Relaxed structures from a DFT study of atomic H adsorbed on Ru(0001) precovered with 1.9 dmpd per nm²

They can include metastable forms and reference structures, such as a clean host or a free molecule. Learned potentials proposed many of the starting structures, and made any amorphous part.

A slab (C21H34Ru100), relaxed in rev-vdW-DF2 with the first 50 atoms held:
155
Lattice="13.5531 0 0 -6.7765 11.7373 0 0 0 25" pbc="T T F"
Ru 0 1.565 6
Ru 2.711 1.565 6
Ru 5.421 1.565 6
Ru 8.132 1.565 6
Ru 10.842 1.565 6
Ru -1.355 3.912 6
Ru 1.355 3.912 6
Ru 4.066 3.912 6
Ru 6.777 3.912 6
Ru 9.487 3.912 6
Ru -2.711 6.26 6
Ru 0 6.26 6
Ru 2.711 6.26 6
Ru 5.421 6.26 6
Ru 8.132 6.26 6
Ru -4.066 8.607 6
Ru -1.355 8.607 6
Ru 1.355 8.607 6
Ru 4.066 8.607 6
Ru 6.776 8.607 6
Ru -5.421 10.955 6
Ru -2.711 10.955 6
Ru 0 10.955 6
Ru 2.711 10.955 6
Ru 5.421 10.955 6
Ru 1.355 0.782 8.138
Ru 4.066 0.782 8.138
Ru 6.777 0.782 8.138
Ru 9.487 0.782 8.138
Ru 12.198 0.782 8.138
Ru 0 3.13 8.138
Ru 2.711 3.13 8.138
Ru 5.421 3.13 8.138
Ru 8.132 3.13 8.138
Ru 10.843 3.13 8.138
Ru -1.355 5.477 8.138
Ru 1.355 5.477 8.138
Ru 4.066 5.477 8.138
Ru 6.777 5.477 8.138
Ru 9.487 5.477 8.138
Ru -2.711 7.825 8.138
Ru 0 7.825 8.138
Ru 2.711 7.825 8.138
Ru 5.421 7.825 8.138
Ru 8.132 7.825 8.138
Ru -4.066 10.172 8.138
Ru -1.355 10.172 8.138
Ru 1.355 10.172 8.138
Ru 4.066 10.172 8.138
Ru 6.777 10.172 8.138
Ru 0.008 1.564 10.232
Ru 4.059 3.911 10.249
Ru -4.07 8.6 10.231
Ru 4.063 8.613 10.233
Ru 2.709 1.559 10.281
Ru 5.421 1.553 10.282
Ru 8.14 1.572 10.281
Ru 10.859 1.567 10.259
Ru -1.366 3.91 10.28
Ru 1.365 3.911 10.271
Ru 6.769 3.916 10.282
Ru 9.487 3.92 10.25
Ru -2.712 6.25 10.276
Ru 0.002 6.258 10.284
Ru 2.722 6.253 10.287
Ru 5.412 6.269 10.262
Ru 8.126 6.267 10.28
Ru -1.36 8.622 10.275
Ru 1.352 8.614 10.285
Ru 6.776 8.604 10.27
Ru -2.714 10.944 10.26
Ru 0.008 10.948 10.25
Ru -5.419 10.957 10.27
Ru 2.719 10.957 10.28
Ru 5.42 10.957 10.268
Ru 1.366 0.785 12.325
Ru 4.045 0.763 12.331
Ru 9.518 0.77 12.324
Ru 0.016 3.142 12.341
Ru -1.332 5.498 12.325
Ru 1.309 5.467 12.341
Ru 6.779 5.501 12.328
Ru -2.706 7.799 12.337
Ru -0.006 7.79 12.336
Ru 8.137 7.823 12.324
Ru 4.06 10.174 12.321
Ru 6.779 10.173 12.307
Ru 12.226 0.749 12.447
Ru 6.815 0.813 12.353
Ru 2.705 3.099 12.355
Ru 5.437 3.085 12.351
Ru 8.096 3.139 12.351
Ru 9.462 5.503 12.358
Ru 2.712 7.852 12.357
Ru -4.102 10.168 12.447
Ru 1.399 10.189 12.363
Ru 10.82 3.172 12.467
Ru 4.056 5.433 12.476
Ru 5.447 7.856 12.458
Ru -1.298 10.17 12.461
H 1.313 7.031 13.412
C 4.09 3.796 14.096
C 9.387 3.969 14.101
C 0.117 11.042 14.103
C -0.289 1.673 14.17
C 4.236 8.303 14.248
C -3.807 8.831 14.18
H 6.841 0.424 14.34
H -0.158 2.804 14.273
H 5.08 3.263 14.326
H 8.448 3.366 14.347
C 5.196 5.97 14.344
H 3.198 7.886 14.349
H -2.886 8.162 14.271
C -2.321 10.868 14.333
C 10.76 1.951 14.355
H 6.171 5.414 14.444
H 4.422 0.25 14.451
H 9.809 1.367 14.482
H 3.259 3.14 14.47
H 9.221 5.019 14.468
C -3.625 10.23 14.547
H 1.103 10.665 14.484
C 11.963 1.136 14.552
H 0.58 1.184 14.639
C 10.642 3.376 14.577
C 4.014 5.174 14.592
C 5.339 7.413 14.566
C -1.03 10.262 14.577
H -4.656 8.323 14.659
H 4.274 9.3 14.707
H -1.908 5.202 15.155
H 0.048 8.508 15.237
H 1.962 5.112 15.257
H 6.667 8.899 15.41
H -5.583 10.571 15.409
H 5.876 11.002 15.398
H 2.301 0.228 15.502
C -2.065 4.176 15.533
H 7.294 7.227 15.459
H 4.115 11.271 15.515
C 11.877 0.024 15.565
C 2.935 5.515 15.585
C 6.388 7.847 15.555
C -0.778 9.157 15.57
C -4.537 10.867 15.563
H -1.082 3.727 15.72
H 2.819 6.593 15.748
H -1.658 8.526 15.747
H 10.965 4.248 16.505
H -0.492 9.606 16.54
H 11.997 0.426 16.59
H 3.185 5.057 16.559
H 6.011 7.728 16.589
H -4.238 10.573 16.588

A slab (C21H34Ru100), relaxed in rev-vdW-DF2 with the first 50 atoms held:
155
Lattice="13.5531 0 0 -6.7765 11.7373 0 0 0 25" pbc="T T F"
Ru 0 1.565 6
Ru 2.711 1.565 6
Ru 5.421 1.565 6
Ru 8.132 1.565 6
Ru 10.842 1.565 6
Ru -1.355 3.912 6
Ru 1.355 3.912 6
Ru 4.066 3.912 6
Ru 6.777 3.912 6
Ru 9.487 3.912 6
Ru -2.711 6.26 6
Ru 0 6.26 6
Ru 2.711 6.26 6
Ru 5.421 6.26 6
Ru 8.132 6.26 6
Ru -4.066 8.607 6
Ru -1.355 8.607 6
Ru 1.355 8.607 6
Ru 4.066 8.607 6
Ru 6.776 8.607 6
Ru -5.421 10.955 6
Ru -2.711 10.955 6
Ru 0 10.955 6
Ru 2.711 10.955 6
Ru 5.421 10.955 6
Ru 1.355 0.782 8.138
Ru 4.066 0.782 8.138
Ru 6.777 0.782 8.138
Ru 9.487 0.782 8.138
Ru 12.198 0.782 8.138
Ru 0 3.13 8.138
Ru 2.711 3.13 8.138
Ru 5.421 3.13 8.138
Ru 8.132 3.13 8.138
Ru 10.843 3.13 8.138
Ru -1.355 5.477 8.138
Ru 1.355 5.477 8.138
Ru 4.066 5.477 8.138
Ru 6.777 5.477 8.138
Ru 9.487 5.477 8.138
Ru -2.711 7.825 8.138
Ru 0 7.825 8.138
Ru 2.711 7.825 8.138
Ru 5.421 7.825 8.138
Ru 8.132 7.825 8.138
Ru -4.066 10.172 8.138
Ru -1.355 10.172 8.138
Ru 1.355 10.172 8.138
Ru 4.066 10.172 8.138
Ru 6.777 10.172 8.138
Ru 2.697 1.568 10.233
Ru -2.711 6.274 10.25
Ru -1.356 8.613 10.241
Ru 6.783 8.605 10.239
Ru 0.005 1.567 10.294
Ru 5.405 1.569 10.261
Ru 8.122 1.574 10.281
Ru 10.845 1.556 10.28
Ru -1.34 3.913 10.268
Ru 1.349 3.91 10.259
Ru 4.072 3.908 10.287
Ru 6.779 3.916 10.252
Ru 9.487 3.914 10.283
Ru 5.427 6.246 10.279
Ru 0.003 6.262 10.275
Ru 2.714 6.256 10.286
Ru 8.135 6.265 10.285
Ru -4.066 8.607 10.271
Ru 1.356 8.613 10.273
Ru 4.069 8.604 10.258
Ru 0 10.947 10.286
Ru 2.703 10.938 10.265
Ru 5.437 10.943 10.251
Ru -5.425 10.955 10.273
Ru -2.711 10.958 10.267
Ru 12.213 0.747 12.321
Ru 1.355 0.773 12.34
Ru 6.746 0.77 12.318
Ru 9.439 0.783 12.336
Ru 2.676 3.142 12.347
Ru 10.853 3.086 12.34
Ru 1.396 5.466 12.335
Ru 4.048 5.503 12.328
Ru 9.502 5.493 12.328
Ru 2.722 7.793 12.335
Ru 5.427 7.802 12.339
Ru 8.135 7.821 12.321
Ru -4.063 10.169 12.311
Ru -1.358 10.173 12.319
Ru 4.049 0.758 12.427
Ru -0.057 3.119 12.396
Ru 8.162 3.141 12.357
Ru -1.337 5.459 12.382
Ru 6.804 5.499 12.357
Ru 0.003 7.864 12.361
Ru 1.361 10.232 12.402
Ru 4.032 10.155 12.379
Ru 5.439 3.166 12.475
Ru -2.725 7.854 12.473
Ru 6.813 10.153 12.472
H 1.397 7.036 13.401
C 2.944 1.655 14.143
C 6.828 3.937 14.104
C -1.357 3.477 14.215
C 6.385 8.889 14.223
C 2.322 11.171 14.219
H 9.334 0.556 14.307
H 2.809 2.784 14.278
H 11.115 3.094 14.309
H 7.77 3.333 14.348
C -2.431 5.754 14.287
H -0.484 7.778 14.35
C -1.543 8.148 14.299
H 5.481 8.19 14.263
C 4.826 10.909 14.287
H 11.641 0.294 14.389
C 5.451 1.919 14.37
H 10.143 5.193 14.363
C 4.241 1.107 14.538
H 6.396 1.331 14.505
C -1.262 4.924 14.517
H 6.991 4.99 14.463
C 3.509 10.336 14.51
C 6.139 10.284 14.544
H 2.07 1.153 14.598
C 5.575 3.345 14.589
C -2.604 7.197 14.551
H 7.222 8.417 14.753
H -1.623 9.113 14.811
H -0.786 2.817 14.891
H 1.463 11.027 14.897
H 0.806 4.923 15.159
H 4.567 5.175 15.153
H 2.438 8.568 15.166
H 8.936 6.993 15.322
H -3.263 10.958 15.308
H -1.498 11.188 15.444
H 0.223 0.31 15.457
C 4.726 4.151 15.537
C -0.172 5.313 15.488
C -3.7 7.573 15.521
H -3.945 8.642 15.451
C 3.281 9.202 15.484
H -5.504 10.604 15.521
C -2.473 11.697 15.512
H -0.076 6.394 15.634
H 4.157 8.56 15.624
C 7.008 10.953 15.582
H 3.744 3.701 15.724
H 5.247 4.23 16.509
H -0.401 4.862 16.473
H 3.025 9.635 16.47
H 4.185 0.323 16.551
H -3.381 7.355 16.558
H 6.626 10.73 16.597

A slab (C21H34Ru100), relaxed in rev-vdW-DF2 with the first 50 atoms held:
155
Lattice="13.5531 0 0 -6.7765 11.7373 0 0 0 25" pbc="T T F"
Ru 0 1.565 6
Ru 2.711 1.565 6
Ru 5.421 1.565 6
Ru 8.132 1.565 6
Ru 10.842 1.565 6
Ru -1.355 3.912 6
Ru 1.355 3.912 6
Ru 4.066 3.912 6
Ru 6.777 3.912 6
Ru 9.487 3.912 6
Ru -2.711 6.26 6
Ru 0 6.26 6
Ru 2.711 6.26 6
Ru 5.421 6.26 6
Ru 8.132 6.26 6
Ru -4.066 8.607 6
Ru -1.355 8.607 6
Ru 1.355 8.607 6
Ru 4.066 8.607 6
Ru 6.776 8.607 6
Ru -5.421 10.955 6
Ru -2.711 10.955 6
Ru 0 10.955 6
Ru 2.711 10.955 6
Ru 5.421 10.955 6
Ru 1.355 0.782 8.138
Ru 4.066 0.782 8.138
Ru 6.777 0.782 8.138
Ru 9.487 0.782 8.138
Ru 12.198 0.782 8.138
Ru 0 3.13 8.138
Ru 2.711 3.13 8.138
Ru 5.421 3.13 8.138
Ru 8.132 3.13 8.138
Ru 10.843 3.13 8.138
Ru -1.355 5.477 8.138
Ru 1.355 5.477 8.138
Ru 4.066 5.477 8.138
Ru 6.777 5.477 8.138
Ru 9.487 5.477 8.138
Ru -2.711 7.825 8.138
Ru 0 7.825 8.138
Ru 2.711 7.825 8.138
Ru 5.421 7.825 8.138
Ru 8.132 7.825 8.138
Ru -4.066 10.172 8.138
Ru -1.355 10.172 8.138
Ru 1.355 10.172 8.138
Ru 4.066 10.172 8.138
Ru 6.777 10.172 8.138
Ru 0.007 1.564 10.235
Ru 5.419 6.276 10.247
Ru -4.07 8.602 10.232
Ru 4.065 8.609 10.24
Ru 2.709 1.56 10.276
Ru 5.421 1.557 10.272
Ru 8.137 1.569 10.28
Ru 10.858 1.565 10.256
Ru -1.362 3.909 10.281
Ru 1.36 3.911 10.268
Ru 4.07 3.917 10.27
Ru 6.77 3.914 10.269
Ru 9.485 3.921 10.253
Ru -2.712 6.248 10.277
Ru 0.001 6.258 10.284
Ru 2.715 6.258 10.286
Ru 8.135 6.272 10.28
Ru -1.361 8.62 10.278
Ru 1.353 8.614 10.288
Ru 6.777 8.603 10.269
Ru -2.719 10.938 10.268
Ru 0.007 10.944 10.252
Ru -5.421 10.955 10.269
Ru 2.717 10.955 10.278
Ru 5.419 10.954 10.268
Ru 1.359 0.78 12.328
Ru 4.033 0.777 12.326
Ru 6.813 0.801 12.346
Ru 9.514 0.772 12.324
Ru 0.015 3.135 12.349
Ru 2.705 3.121 12.312
Ru 8.096 3.131 12.346
Ru -1.329 5.499 12.328
Ru 1.325 5.451 12.342
Ru 6.766 5.489 12.324
Ru -2.707 7.795 12.342
Ru -0.005 7.789 12.341
Ru 8.137 7.832 12.327
Ru 4.054 10.17 12.316
Ru 6.772 10.17 12.31
Ru 12.219 0.747 12.44
Ru 5.389 3.097 12.365
Ru 4.063 5.414 12.418
Ru 9.463 5.502 12.358
Ru 2.714 7.84 12.366
Ru -4.103 10.168 12.449
Ru 1.4 10.193 12.365
Ru 10.816 3.169 12.453
Ru 5.437 7.87 12.477
Ru -1.302 10.17 12.461
H 1.305 7.013 13.415
C 9.351 3.968 14.103
C 0.093 11.04 14.106
C -0.316 1.66 14.182
H 6.385 5.384 14.236
C 5.311 5.814 14.203
C -3.818 8.815 14.174
H 6.808 0.423 14.336
C 10.728 1.942 14.34
H -0.185 2.79 14.285
H 8.412 3.353 14.334
H -2.898 8.145 14.274
C 4.223 8.12 14.306
C -2.344 10.858 14.342
H 3.199 7.669 14.37
H 4.397 0.236 14.466
C 11.93 1.124 14.543
H 9.775 1.356 14.459
C 4.885 3.383 14.452
C 4.36 4.779 14.541
H 9.178 5.003 14.496
C 5.353 7.25 14.545
H 1.079 10.671 14.491
C 10.604 3.365 14.569
H -4.672 8.305 14.646
C -3.645 10.213 14.55
C -1.05 10.256 14.581
H 0.546 1.166 14.655
H 4.157 2.654 14.841
H 4.246 9.088 14.818
H 5.849 3.239 14.975
H -1.952 5.189 15.169
H 0.037 8.503 15.229
H 2.413 4.302 15.341
H 2.798 6.029 15.448
H 7.331 7.117 15.412
H -5.61 10.518 15.402
H 5.84 10.976 15.358
H 4.074 11.219 15.426
H 2.25 0.197 15.503
C -2.106 4.159 15.535
C 3.228 5.022 15.514
H 6.583 8.737 15.534
C 5.05 11.722 15.524
C 6.383 7.657 15.57
C -0.79 9.146 15.568
C -4.57 10.835 15.563
H -1.122 3.712 15.721
H -1.667 8.512 15.747
H 10.921 4.219 16.506
H 3.598 4.871 16.547
H -0.501 9.593 16.538
H 11.91 0.359 16.563
H 6.023 7.405 16.585
H -4.27 10.544 16.588

A slab (C21H34Ru100), relaxed in rev-vdW-DF2 with the first 50 atoms held:
155
Lattice="13.5531 0 0 -6.7765 11.7373 0 0 0 25" pbc="T T F"
Ru 0 1.565 6
Ru 2.711 1.565 6
Ru 5.421 1.565 6
Ru 8.132 1.565 6
Ru 10.842 1.565 6
Ru -1.355 3.912 6
Ru 1.355 3.912 6
Ru 4.066 3.912 6
Ru 6.777 3.912 6
Ru 9.487 3.912 6
Ru -2.711 6.26 6
Ru 0 6.26 6
Ru 2.711 6.26 6
Ru 5.421 6.26 6
Ru 8.132 6.26 6
Ru -4.066 8.607 6
Ru -1.355 8.607 6
Ru 1.355 8.607 6
Ru 4.066 8.607 6
Ru 6.776 8.607 6
Ru -5.421 10.955 6
Ru -2.711 10.955 6
Ru 0 10.955 6
Ru 2.711 10.955 6
Ru 5.421 10.955 6
Ru 1.355 0.782 8.138
Ru 4.066 0.782 8.138
Ru 6.777 0.782 8.138
Ru 9.487 0.782 8.138
Ru 12.198 0.782 8.138
Ru 0 3.13 8.138
Ru 2.711 3.13 8.138
Ru 5.421 3.13 8.138
Ru 8.132 3.13 8.138
Ru 10.843 3.13 8.138
Ru -1.355 5.477 8.138
Ru 1.355 5.477 8.138
Ru 4.066 5.477 8.138
Ru 6.777 5.477 8.138
Ru 9.487 5.477 8.138
Ru -2.711 7.825 8.138
Ru 0 7.825 8.138
Ru 2.711 7.825 8.138
Ru 5.421 7.825 8.138
Ru 8.132 7.825 8.138
Ru -4.066 10.172 8.138
Ru -1.355 10.172 8.138
Ru 1.355 10.172 8.138
Ru 4.066 10.172 8.138
Ru 6.777 10.172 8.138
Ru 0.006 1.563 10.233
Ru -4.065 8.604 10.239
Ru 4.063 8.613 10.236
Ru -2.724 10.946 10.246
Ru 2.702 1.564 10.282
Ru 5.422 1.555 10.27
Ru 8.139 1.571 10.271
Ru 10.866 1.565 10.268
Ru -1.364 3.909 10.281
Ru 1.366 3.912 10.274
Ru 4.059 3.909 10.251
Ru 6.772 3.914 10.281
Ru 9.491 3.922 10.252
Ru -2.714 6.25 10.278
Ru 0.003 6.259 10.285
Ru 2.722 6.255 10.288
Ru 5.413 6.27 10.26
Ru 8.129 6.266 10.277
Ru -1.361 8.613 10.274
Ru 1.352 8.608 10.285
Ru 6.777 8.604 10.271
Ru -5.418 10.958 10.27
Ru -0.002 10.956 10.267
Ru 2.719 10.958 10.275
Ru 5.422 10.956 10.267
Ru 1.358 0.781 12.329
Ru 4.063 0.756 12.33
Ru 9.51 0.753 12.321
Ru 0.017 3.143 12.345
Ru 5.445 3.092 12.344
Ru 8.106 3.147 12.345
Ru -1.332 5.499 12.327
Ru 1.305 5.471 12.345
Ru 6.78 5.497 12.326
Ru -2.7 7.806 12.349
Ru 0.002 7.809 12.338
Ru 8.141 7.82 12.316
Ru 1.378 10.179 12.316
Ru 4.065 10.174 12.325
Ru 6.785 10.168 12.309
Ru 12.225 0.748 12.449
Ru 6.827 0.77 12.365
Ru 2.703 3.101 12.354
Ru 9.458 5.501 12.359
Ru 2.712 7.857 12.366
Ru -1.284 10.191 12.406
Ru 10.823 3.17 12.468
Ru 4.061 5.429 12.471
Ru 5.449 7.85 12.451
Ru -4.112 10.151 12.468
H 1.327 7.041 13.415
C 4.104 3.791 14.09
C 9.397 3.948 14.108
H 4.336 0.441 14.247
C -0.269 1.675 14.164
C -3.637 8.901 14.231
C -2.246 11.039 14.196
H -0.139 2.806 14.275
H 5.098 3.258 14.311
H 8.461 3.337 14.347
C 5.22 5.964 14.341
H -2.689 8.265 14.273
C 4.263 8.3 14.258
C 6.835 0.186 14.449
C 10.778 1.936 14.364
H 6.194 5.405 14.437
H 3.225 7.887 14.362
H 9.834 1.349 14.498
H 3.278 3.135 14.475
H 9.225 4.994 14.478
C -3.487 10.313 14.528
C -0.868 10.756 14.533
C 11.989 1.13 14.556
H 0.604 1.184 14.626
C 10.655 3.362 14.581
C 4.036 5.168 14.589
C 5.367 7.407 14.56
H 4.31 9.298 14.714
H -4.445 8.389 14.767
H 1.056 11.678 14.845
H 6.457 1.088 14.965
H -1.907 5.196 15.156
H 1.986 5.106 15.259
H 6.716 8.905 15.345
H 0.545 9.335 15.339
H 7.362 7.241 15.363
H -1.133 8.769 15.436
H 5.939 11.011 15.399
H 2.373 0.294 15.465
C -2.054 4.169 15.534
C 6.453 7.85 15.505
C -0.494 9.659 15.506
H 4.171 11.245 15.523
C 11.923 0.017 15.569
C 2.96 5.509 15.585
H -5.383 10.542 15.56
C -4.359 10.938 15.591
H -1.068 3.728 15.719
H 2.844 6.586 15.752
H 10.977 4.238 16.507
H -0.561 10.053 16.539
H 12.039 0.421 16.593
H 3.213 5.048 16.558
H 6.125 7.726 16.555
H -3.938 10.735 16.594
